Relaxed structures from a DFT study of Sb on B's site at the intrinsic stacking fault on (111) in BN (F-43m)

They can include metastable forms and reference structures, such as a clean host or a free molecule. Learned potentials proposed many of the starting structures, and made any amorphous part.

A guest at one site (B131N132Sb), relaxed in r2SCAN:
264
Lattice="7.6573 -4.4209 0 0 8.8419 0 0 0 22.9619" pbc="T T T"
N 6.378 -2.209 1.529
N 0.001 0.002 1.527
N 2.551 0.001 1.53
N 5.101 0.002 1.527
N 7.654 0.002 1.529
N 1.275 2.211 1.53
N 3.827 2.211 1.53
N 6.381 2.212 1.529
N 2.551 4.419 1.527
N 5.105 4.422 1.529
N 1.275 6.63 1.529
N 3.827 6.63 1.529
B 7.655 -2.945 2.048
B 3.826 -0.738 2.048
B 6.375 -0.733 2.047
B 5.104 1.476 2.048
B 1.273 3.684 2.048
B 3.829 3.684 2.048
B 6.385 3.688 2.047
B 2.551 5.89 2.047
B 1.276 8.104 2.048
B 5.103 -2.947 2.05
B 2.551 1.474 2.052
B 7.656 1.474 2.05
N 5.103 -2.947 3.613
N 7.653 -2.942 3.605
N 3.825 -0.741 3.605
N 6.37 -0.73 3.604
N 2.551 1.474 3.613
N 5.107 1.479 3.605
N 7.656 1.474 3.613
N 1.269 3.685 3.605
N 3.833 3.685 3.605
N 6.39 3.691 3.604
N 2.551 5.884 3.604
N 1.277 8.101 3.605
B 6.384 -3.679 4.13
B 5.097 -1.472 4.13
B 7.64 -1.464 4.119
B 1.266 0.732 4.123
B 3.836 0.733 4.123
B 6.375 0.742 4.13
B 2.551 2.958 4.123
B 5.119 2.957 4.118
B 1.273 5.152 4.13
B 3.829 5.152 4.13
B 0.005 7.37 4.13
B 2.551 7.351 4.118
N 6.384 -3.673 5.697
N 5.092 -1.474 5.697
N 7.622 -1.453 5.666
N 1.253 0.725 5.679
N 3.849 0.725 5.68
N 6.375 0.748 5.697
N 2.551 2.973 5.68
N 5.138 2.968 5.666
N 1.268 5.149 5.697
N 3.834 5.149 5.697
N 2.551 7.33 5.666
N 0.01 7.368 5.697
B 6.357 -2.199 6.215
B 0.001 0.002 6.215
B 2.551 -0.043 6.187
B 5.101 0.002 6.215
B 7.636 0.015 6.215
B 1.237 2.233 6.187
B 3.866 2.233 6.186
B 6.402 2.221 6.215
B 2.551 4.419 6.215
B 5.124 4.436 6.215
B 1.272 6.607 6.215
B 3.83 6.607 6.215
N 6.3 -2.186 7.796
N 2.551 -0.424 7.79
N 0.025 0.016 7.797
N 5.077 0.016 7.797
N 7.596 0.058 7.796
N 6.459 2.235 7.796
N 0.907 2.424 7.79
N 4.195 2.423 7.789
N 2.551 4.391 7.797
N 5.164 4.479 7.796
N 1.255 6.551 7.796
N 3.847 6.551 7.796
Sb 2.551 1.474 8.023
B 5.103 -2.947 8.314
B 7.536 -2.899 8.338
B 3.846 -0.864 8.338
B 6.345 -0.716 8.319
B 5.223 1.521 8.337
B 7.656 1.474 8.314
B 6.414 3.705 8.319
B 1.174 3.765 8.338
B 3.928 3.765 8.337
B 2.551 5.855 8.319
B 1.256 7.978 8.338
N 5.103 -2.947 9.901
N 7.636 -2.942 9.905
N 3.833 -0.755 9.905
N 6.372 -0.732 9.895
N 5.123 1.479 9.905
N 7.656 1.474 9.901
N 1.261 3.699 9.905
N 3.841 3.699 9.905
N 6.387 3.689 9.895
N 2.551 5.887 9.895
N 1.269 8.087 9.905
N 2.551 1.474 10.023
B 5.108 -1.479 10.431
B 7.645 -1.467 10.428
B 1.252 0.724 10.449
B 3.85 0.724 10.449
B 6.387 0.737 10.431
B 7.652 2.942 10.431
B 2.551 2.974 10.449
B 5.114 2.954 10.427
B 1.271 5.165 10.431
B 3.831 5.165 10.431
B 6.372 5.158 10.431
B 2.551 7.357 10.427
N 5.107 -1.475 12.004
N 7.654 -1.472 12.002
N 1.264 0.731 12.012
N 3.838 0.731 12.012
N 6.383 0.736 12.004
N 5.105 2.949 12.002
N 7.653 2.946 12.004
N 2.551 2.961 12.012
N 1.274 5.162 12.004
N 3.828 5.162 12.004
N 6.376 5.157 12.004
N 2.551 7.367 12.002
B 5.103 -2.947 12.532
B 7.65 -2.947 12.534
B 3.83 -0.741 12.534
B 6.38 -0.737 12.532
B 2.551 1.474 12.532
B 5.11 1.474 12.534
B 7.656 1.474 12.532
B 1.272 3.69 12.534
B 3.83 3.69 12.534
B 6.379 3.684 12.532
B 2.551 5.896 12.532
B 1.271 8.101 12.534
N 5.103 -2.947 14.102
N 7.654 -2.946 14.102
N 3.827 -0.738 14.102
N 6.379 -0.736 14.102
N 2.551 1.474 14.099
N 5.105 1.475 14.102
N 7.656 1.474 14.102
N 1.273 3.686 14.102
N 3.829 3.686 14.102
N 6.38 3.685 14.102
N 2.551 5.895 14.102
N 1.275 8.104 14.102
B 6.379 -3.683 14.625
B 5.104 -1.474 14.625
B 7.655 -1.472 14.625
B 1.274 0.737 14.623
B 3.828 0.737 14.623
B 6.38 0.737 14.625
B 2.551 2.949 14.623
B 5.104 2.949 14.625
B 7.655 2.947 14.625
B 1.274 5.159 14.625
B 3.827 5.159 14.625
B 2.551 7.368 14.625
N 6.379 -3.683 16.182
N 2.551 -1.473 16.181
N 5.104 -1.473 16.182
N 7.656 -1.473 16.181
N 1.275 0.738 16.18
N 3.827 0.738 16.18
N 6.38 0.737 16.182
N 2.551 2.948 16.18
N 5.104 2.948 16.181
N 7.656 2.948 16.182
N 1.275 5.159 16.182
N 3.827 5.159 16.182
B 7.656 -4.42 16.701
B 3.827 -2.21 16.701
B 6.38 -2.21 16.701
B 2.551 0.001 16.7
B 5.104 0.001 16.701
B 7.656 0.001 16.701
B 1.275 2.211 16.7
B 3.827 2.211 16.7
B 6.38 2.211 16.701
B 2.551 4.422 16.701
B 5.103 4.422 16.701
B 1.275 6.632 16.701
N 7.656 -4.42 18.259
N 3.827 -2.21 18.259
N 6.38 -2.21 18.259
N 2.551 0.001 18.258
N 5.103 0.001 18.259
N 7.656 0.001 18.259
N 1.275 2.211 18.258
N 3.827 2.211 18.258
N 6.38 2.211 18.259
N 2.551 4.422 18.259
N 5.103 4.422 18.259
N 1.275 6.632 18.259
B 5.103 -2.947 18.779
B 7.656 -2.947 18.778
B 1.275 -0.736 18.778
B 3.827 -0.736 18.778
B 6.38 -0.736 18.778
B 2.551 1.474 18.778
B 5.103 1.474 18.778
B 7.656 1.474 18.779
B 1.275 3.685 18.778
B 3.827 3.685 18.778
B 6.38 3.685 18.778
B 2.551 5.895 18.778
N 5.103 -2.947 20.336
N 7.656 -2.946 20.336
N 1.275 -0.736 20.336
N 3.827 -0.736 20.336
N 6.38 -0.736 20.336
N 2.551 1.474 20.336
N 5.103 1.474 20.336
N 7.656 1.474 20.336
N 1.275 3.685 20.336
N 3.827 3.685 20.336
N 6.38 3.685 20.336
N 2.551 5.895 20.336
B 6.38 -3.683 20.856
B 2.551 -1.473 20.856
B 5.103 -1.473 20.856
B 7.656 -1.473 20.856
B 1.275 0.738 20.855
B 3.827 0.738 20.855
B 6.38 0.738 20.856
B 2.551 2.948 20.855
B 5.103 2.948 20.856
B 7.656 2.948 20.856
B 1.275 5.158 20.856
B 3.827 5.158 20.856
N 6.38 -3.683 22.413
N 2.551 -1.473 22.414
N 5.103 -1.473 22.413
N 7.656 -1.473 22.414
N 1.275 0.738 22.413
N 3.827 0.738 22.413
N 6.379 0.738 22.413
N 2.551 2.948 22.413
N 5.104 2.948 22.414
N 7.656 2.948 22.413
N 1.275 5.158 22.413
N 3.827 5.158 22.413
B 6.379 -2.209 22.933
B 0 0.001 22.932
B 2.551 0.001 22.933
B 5.102 0.001 22.932
B 7.655 0.001 22.933
B 1.275 2.211 22.933
B 3.827 2.211 22.933
B 6.38 2.212 22.933
B 2.551 4.421 22.932
B 5.104 4.422 22.933
B 1.275 6.631 22.933
B 3.827 6.631 22.933

A guest at one site (B131N132Sb), relaxed in r2SCAN:
264
Lattice="7.6573 -4.4209 0 0 8.8419 0 0 0 22.9619" pbc="T T T"
N 6.387 -2.214 1.527
N 0.009 -0.002 1.52
N 2.56 -0.005 1.526
N 5.111 -0.005 1.525
N 1.283 2.205 1.525
N 3.836 2.205 1.526
N 6.389 2.206 1.526
N 0.005 4.416 1.527
N 2.558 4.412 1.52
N 5.112 4.417 1.524
N 1.282 6.625 1.524
N 3.835 6.625 1.526
B 3.837 -0.742 2.044
B 6.386 -0.741 2.045
B 0.007 1.47 2.04
B 2.56 1.468 2.044
B 5.113 1.467 2.044
B 1.282 3.678 2.041
B 3.836 3.679 2.04
B 6.395 3.684 2.036
B 0.007 5.889 2.044
B 2.559 5.881 2.036
B 5.112 5.89 2.044
B 1.283 8.099 2.04
N 3.838 -0.746 3.601
N 6.386 -0.741 3.605
N 0.008 1.471 3.598
N 2.56 1.468 3.605
N 5.116 1.468 3.601
N 1.281 3.677 3.598
N 3.841 3.678 3.595
N 6.404 3.687 3.586
N 0.009 5.888 3.605
N 2.56 5.871 3.586
N 5.114 5.889 3.605
N 1.287 8.096 3.595
B 6.394 -3.684 4.118
B 5.111 -1.48 4.126
B 1.28 0.731 4.113
B 3.838 0.73 4.126
B 6.389 0.733 4.126
B 0.002 2.945 4.117
B 2.558 2.945 4.113
B 5.14 2.953 4.093
B 1.282 5.144 4.118
B 3.839 5.145 4.118
B 2.564 7.333 4.093
B 0.015 7.364 4.118
N 5.165 2.97 5.618
N 2.562 7.303 5.619
N 6.397 -3.678 5.684
N 5.111 -1.482 5.691
N 7.655 -1.473 5.676
N 1.274 0.726 5.672
N 3.835 0.732 5.696
N 6.39 0.734 5.691
N 2.56 2.953 5.672
N 1.278 5.139 5.684
N 3.843 5.143 5.685
N 0.019 7.361 5.685
B 2.525 -0.096 6.125
B 3.897 2.281 6.125
B 6.385 -2.209 6.214
B 5.116 -0.008 6.215
B 1.265 2.216 6.18
B 6.408 2.211 6.202
B 0 4.415 6.214
B 2.559 4.418 6.209
B 5.136 4.434 6.199
B 1.279 6.596 6.199
B 3.84 6.606 6.202
B 0.005 8.836 6.209
N 2.441 -0.361 7.579
N 4.085 2.486 7.579
N 1.165 2.273 7.742
N 6.375 -2.202 7.793
N 5.124 -0.012 7.769
N 7.646 -0.001 7.793
N 6.425 2.214 7.785
N 2.555 4.426 7.783
N 7.653 4.415 7.783
N 5.158 4.484 7.786
N 1.247 6.552 7.786
N 3.846 6.59 7.785
B 5.123 -2.934 8.314
B 7.62 -2.947 8.32
B 3.838 -0.785 8.303
B 6.383 -0.739 8.312
B 7.653 1.45 8.314
B 5.15 1.488 8.303
B 1.256 3.714 8.32
B 6.392 3.694 8.315
B 3.89 3.784 8.268
B 2.549 5.879 8.315
B 1.219 8 8.268
Sb 2.785 1.338 8.414
N 7.634 -2.941 9.905
N 3.817 -0.757 9.913
N 1.276 -0.729 9.886
N 6.368 -0.731 9.893
N 5.115 1.491 9.913
N 7.651 1.477 9.891
N 1.258 3.699 9.905
N 3.821 3.678 9.886
N 6.378 3.691 9.889
N 2.544 5.892 9.889
N 5.098 5.896 9.891
N 2.436 1.54 10.301
B 5.094 -1.479 10.43
B 7.638 -1.464 10.43
B 6.379 0.747 10.43
B 5.104 2.954 10.427
B 7.65 2.95 10.417
B 1.262 5.17 10.422
B 3.821 5.161 10.417
B 6.362 5.162 10.422
B 2.545 7.364 10.427
B 1.207 0.742 10.538
B 3.831 0.734 10.498
B 2.512 3.003 10.538
N 2.539 -1.467 12.01
N 5.099 -1.471 12.008
N 7.65 -1.471 12.011
N 6.375 0.739 12.008
N 7.642 2.947 12.002
N 5.091 2.954 12.01
N 1.263 5.17 12.005
N 3.82 5.169 12.002
N 6.363 5.161 12.005
N 1.224 0.716 12.082
N 3.836 0.731 12.06
N 2.544 3.001 12.082
B 5.094 -2.942 12.532
B 6.374 -0.734 12.536
B 7.646 1.479 12.532
B 6.367 3.687 12.532
B 2.542 5.903 12.532
B 7.63 -2.947 12.562
B 3.823 -0.739 12.551
B 2.538 1.481 12.576
B 5.103 1.477 12.551
B 1.261 3.705 12.562
B 3.825 3.706 12.56
B 1.254 8.095 12.56
N 7.64 -2.94 14.124
N 3.82 -0.739 14.118
N 6.371 -0.732 14.11
N 2.543 1.478 14.13
N 5.101 1.48 14.118
N 7.648 1.478 14.108
N 1.26 3.693 14.124
N 3.828 3.694 14.124
N 6.375 3.689 14.108
N 2.544 5.896 14.108
N 5.096 5.899 14.108
N 1.266 8.099 14.124
B 5.097 -1.472 14.633
B 7.644 -1.467 14.64
B 1.264 0.738 14.642
B 3.823 0.739 14.639
B 6.375 0.741 14.633
B 7.648 2.948 14.635
B 2.545 2.956 14.642
B 5.101 2.953 14.638
B 1.266 5.164 14.635
B 3.822 5.164 14.635
B 6.37 5.161 14.635
B 2.545 7.366 14.638
N 5.1 -1.472 16.191
N 7.65 -1.471 16.194
N 1.269 0.738 16.194
N 3.824 0.738 16.193
N 6.376 0.739 16.191
N 5.101 2.95 16.193
N 7.65 2.948 16.192
N 2.547 2.951 16.194
N 1.27 5.162 16.192
N 3.823 5.162 16.192
N 6.373 5.159 16.192
N 2.547 7.369 16.193
B 3.824 -2.209 16.71
B 6.375 -2.209 16.71
B 2.548 0.001 16.71
B 5.101 0.001 16.709
B 7.652 0.003 16.71
B 1.27 2.213 16.71
B 3.825 2.213 16.71
B 6.376 2.212 16.71
B 2.547 4.425 16.71
B 5.099 4.423 16.71
B 7.65 4.421 16.71
B 1.271 6.633 16.71
N 3.826 -2.21 18.266
N 6.378 -2.21 18.266
N 2.55 0 18.266
N 5.103 0 18.266
N 7.655 0.001 18.266
N 1.273 2.211 18.266
N 3.826 2.211 18.266
N 6.378 2.21 18.266
N 2.55 4.422 18.266
N 5.102 4.421 18.266
N 7.654 4.421 18.266
N 1.273 6.632 18.266
B 7.655 -2.947 18.783
B 3.827 -0.737 18.783
B 6.379 -0.737 18.783
B 2.551 1.473 18.783
B 5.103 1.473 18.783
B 7.655 1.474 18.783
B 1.274 3.684 18.783
B 3.827 3.684 18.783
B 6.379 3.684 18.783
B 2.55 5.895 18.783
B 5.103 5.895 18.783
B 1.274 8.105 18.783
N 3.829 -0.738 20.34
N 6.382 -0.738 20.34
N 0 1.472 20.339
N 2.553 1.472 20.339
N 5.105 1.472 20.34
N 1.277 3.683 20.339
N 3.829 3.683 20.339
N 6.381 3.683 20.34
N 0 5.893 20.34
N 2.553 5.893 20.34
N 5.105 5.893 20.34
N 1.277 8.104 20.339
B 5.106 -1.475 20.857
B 1.278 0.735 20.856
B 3.83 0.735 20.857
B 6.382 0.735 20.857
B 0.001 2.945 20.857
B 2.554 2.945 20.856
B 5.106 2.945 20.857
B 1.277 5.156 20.856
B 3.83 5.156 20.856
B 6.382 5.156 20.856
B 0.001 7.366 20.856
B 2.554 7.366 20.857
N 6.385 -3.687 22.413
N 5.108 -1.477 22.413
N 1.281 0.734 22.412
N 3.832 0.733 22.413
N 6.384 0.734 22.413
N 0.003 2.944 22.414
N 2.556 2.943 22.412
N 5.108 2.944 22.414
N 1.279 5.154 22.413
N 3.832 5.154 22.413
N 0.004 7.365 22.413
N 2.556 7.365 22.414
B 6.385 -2.214 22.931
B 0.006 -0.002 22.928
B 2.557 -0.004 22.931
B 5.109 -0.004 22.93
B 1.281 2.207 22.93
B 3.833 2.206 22.931
B 6.386 2.207 22.931
B 0.003 4.417 22.931
B 2.556 4.415 22.928
B 5.109 4.418 22.93
B 1.28 6.627 22.93
B 3.833 6.628 22.931

A guest at one site (B131N132Sb), relaxed in r2SCAN:
264
Lattice="7.6573 -4.4209 0 0 8.8419 0 0 0 22.9619" pbc="T T T"
N 6.373 -2.214 1.524
N 2.545 -0.004 1.525
N 5.095 -0.002 1.518
N 7.649 -0.003 1.523
N 1.269 2.205 1.525
N 3.822 2.206 1.524
N 6.375 2.207 1.525
N 2.546 4.413 1.518
N 5.099 4.417 1.525
N 7.65 4.417 1.524
N 1.269 6.626 1.524
N 3.822 6.625 1.523
B 7.649 -2.953 2.042
B 3.821 -0.742 2.038
B 6.367 -0.737 2.035
B 2.544 1.468 2.043
B 5.098 1.471 2.039
B 7.65 1.469 2.043
B 1.268 3.679 2.038
B 3.823 3.679 2.039
B 6.376 3.681 2.043
B 2.546 5.882 2.035
B 5.098 5.89 2.043
B 1.267 8.1 2.042
N 7.645 -2.952 3.599
N 3.818 -0.746 3.593
N 6.357 -0.733 3.584
N 2.544 1.468 3.603
N 5.097 1.472 3.596
N 7.648 1.468 3.604
N 1.263 3.679 3.593
N 3.824 3.677 3.597
N 6.376 3.681 3.603
N 2.544 5.872 3.584
N 5.096 5.889 3.604
N 1.266 8.097 3.599
B 5.089 -1.478 4.116
B 7.622 -1.467 4.091
B 1.267 0.731 4.124
B 3.824 0.732 4.112
B 6.367 0.737 4.116
B 2.546 2.945 4.112
B 5.103 2.946 4.115
B 7.651 2.941 4.124
B 1.265 5.146 4.116
B 3.822 5.145 4.116
B 6.373 5.154 4.124
B 2.541 7.334 4.091
N 7.597 -1.451 5.617
N 2.542 7.304 5.617
N 5.085 -1.48 5.684
N 1.27 0.733 5.695
N 3.831 0.726 5.67
N 6.364 0.744 5.682
N 5.107 2.948 5.674
N 7.651 2.939 5.689
N 2.545 2.954 5.67
N 1.261 5.143 5.684
N 3.826 5.139 5.682
N 6.372 5.156 5.689
B 2.58 -0.096 6.123
B 1.207 2.281 6.123
B 6.354 -2.209 6.2
B 5.1 -0.005 6.207
B 7.626 0.013 6.197
B 3.84 2.217 6.179
B 6.377 2.212 6.212
B 2.546 4.418 6.207
B 5.105 4.416 6.212
B 7.646 4.414 6.213
B 1.264 6.607 6.2
B 3.825 6.597 6.197
N 2.664 -0.36 7.577
N 1.02 2.486 7.577
N 3.939 2.274 7.741
N 6.337 -2.206 7.783
N 5.109 -0.006 7.781
N 7.604 0.064 7.785
N 6.387 2.22 7.791
N 2.549 4.426 7.781
N 5.116 4.42 7.791
N 7.638 4.409 7.768
N 1.258 6.59 7.783
N 3.857 6.553 7.785
B 7.612 -2.933 8.301
B 3.885 -0.841 8.266
B 6.37 -0.727 8.314
B 5.141 1.475 8.318
B 7.639 1.488 8.312
B 3.848 3.715 8.318
B 6.379 3.682 8.31
B 1.214 3.785 8.267
B 2.556 5.879 8.314
B 5.108 5.871 8.312
B 1.267 8.058 8.301
Sb 2.319 1.338 8.413
N 5.111 -2.943 9.889
N 7.647 -2.929 9.911
N 3.828 -0.728 9.885
N 6.384 -0.729 9.887
N 5.127 1.481 9.903
N 1.284 3.679 9.885
N 3.846 3.7 9.903
N 6.394 3.691 9.891
N 0.007 5.897 9.889
N 2.561 5.892 9.887
N 1.287 8.086 9.911
N 2.669 1.54 10.299
B 6.383 -3.673 10.428
B 2.559 -1.477 10.426
B 5.112 -1.47 10.416
B 6.399 0.742 10.421
B 0.001 2.954 10.426
B 5.124 2.958 10.429
B 1.283 5.161 10.416
B 3.843 5.17 10.421
B 0.011 7.364 10.428
B 1.274 0.735 10.496
B 3.898 0.743 10.536
B 2.593 3.004 10.536
N 6.387 -3.682 12.006
N 2.565 -1.466 12.008
N 5.12 -1.473 12
N 6.399 0.741 12.004
N 0.014 2.954 12.008
N 5.112 2.951 12.01
N 1.284 5.17 12
N 3.841 5.171 12.004
N 0.005 7.371 12.006
N 1.268 0.732 12.058
N 3.88 0.716 12.08
N 2.561 3.002 12.08
B 5.116 -2.942 12.53
B 1.281 -0.738 12.55
B 6.394 -0.733 12.531
B 0.001 1.478 12.55
B 6.388 3.688 12.534
B 0.011 5.901 12.53
B 2.562 5.904 12.531
B 3.851 -0.746 12.558
B 2.567 1.481 12.574
B 5.132 1.475 12.56
B 1.28 3.707 12.558
B 3.843 3.706 12.56
N 5.113 -2.943 14.106
N 1.285 -0.738 14.117
N 3.838 -0.742 14.122
N 6.387 -0.732 14.107
N 0.004 1.481 14.117
N 2.562 1.479 14.128
N 5.121 1.482 14.122
N 1.277 3.694 14.122
N 3.844 3.694 14.122
N 6.391 3.689 14.109
N 0.009 5.899 14.106
N 2.56 5.897 14.107
B 6.387 -3.679 14.632
B 2.56 -1.475 14.636
B 5.114 -1.472 14.634
B 1.281 0.739 14.638
B 3.84 0.738 14.641
B 6.392 0.741 14.633
B 0.003 2.954 14.636
B 2.56 2.956 14.641
B 5.118 2.954 14.639
B 1.282 5.164 14.634
B 3.838 5.165 14.633
B 0.007 7.371 14.632
N 6.385 -3.682 16.189
N 2.557 -1.473 16.191
N 5.112 -1.472 16.19
N 1.28 0.739 16.191
N 3.836 0.738 16.193
N 6.389 0.739 16.19
N 0.004 2.95 16.191
N 2.558 2.952 16.193
N 5.112 2.951 16.193
N 1.281 5.163 16.19
N 3.834 5.163 16.19
N 0.004 7.37 16.189
B 3.834 -2.208 16.708
B 6.386 -2.209 16.708
B 0.003 0.001 16.707
B 2.557 0.001 16.708
B 5.111 0.001 16.708
B 1.28 2.213 16.708
B 3.834 2.213 16.709
B 6.387 2.212 16.708
B 0.005 4.424 16.708
B 2.557 4.426 16.708
B 5.11 4.424 16.708
B 1.28 6.634 16.708
N 3.831 -2.209 18.265
N 6.383 -2.21 18.265
N 0.002 0.001 18.264
N 2.555 0.001 18.264
N 5.108 0.001 18.265
N 1.278 2.211 18.264
N 3.831 2.211 18.264
N 6.384 2.211 18.265
N 0.003 4.422 18.265
N 2.555 4.423 18.265
N 5.107 4.422 18.265
N 1.278 6.633 18.265
B 5.107 -2.947 18.782
B 1.277 -0.736 18.781
B 3.83 -0.736 18.781
B 6.383 -0.737 18.782
B 0.001 1.474 18.781
B 2.554 1.474 18.781
B 5.107 1.474 18.781
B 1.278 3.685 18.781
B 3.83 3.685 18.781
B 6.382 3.685 18.781
B 0.002 5.895 18.782
B 2.554 5.896 18.782
N 7.656 -2.948 20.338
N 3.828 -0.738 20.338
N 6.38 -0.738 20.338
N 2.551 1.473 20.337
N 5.104 1.473 20.338
N 1.275 3.683 20.338
N 3.828 3.683 20.338
N 6.38 3.683 20.338
N -0.001 5.894 20.338
N 2.552 5.894 20.338
N 5.104 5.894 20.338
N 1.275 8.104 20.338
B 5.103 -1.475 20.855
B 7.656 -1.475 20.855
B 1.274 0.735 20.855
B 3.827 0.736 20.854
B 6.38 0.736 20.855
B 2.551 2.945 20.854
B 5.103 2.946 20.855
B 7.656 2.946 20.855
B 1.275 5.157 20.855
B 3.827 5.156 20.855
B 6.38 5.156 20.855
B 2.551 7.367 20.855
N 5.101 -1.476 22.411
N 7.653 -1.476 22.412
N 1.272 0.734 22.412
N 3.824 0.735 22.41
N 6.377 0.735 22.411
N 2.548 2.944 22.41
N 5.101 2.945 22.412
N 7.653 2.945 22.412
N 1.272 5.155 22.411
N 3.825 5.155 22.411
N 6.377 5.155 22.412
N 2.549 7.365 22.412
B 6.376 -2.214 22.929
B 2.547 -0.003 22.929
B 5.099 -0.002 22.926
B 7.652 -0.002 22.928
B 1.271 2.207 22.929
B 3.824 2.207 22.928
B 6.377 2.208 22.929
B 2.548 4.416 22.926
B 5.101 4.418 22.929
B 7.653 4.418 22.929
B 1.271 6.628 22.929
B 3.825 6.628 22.928
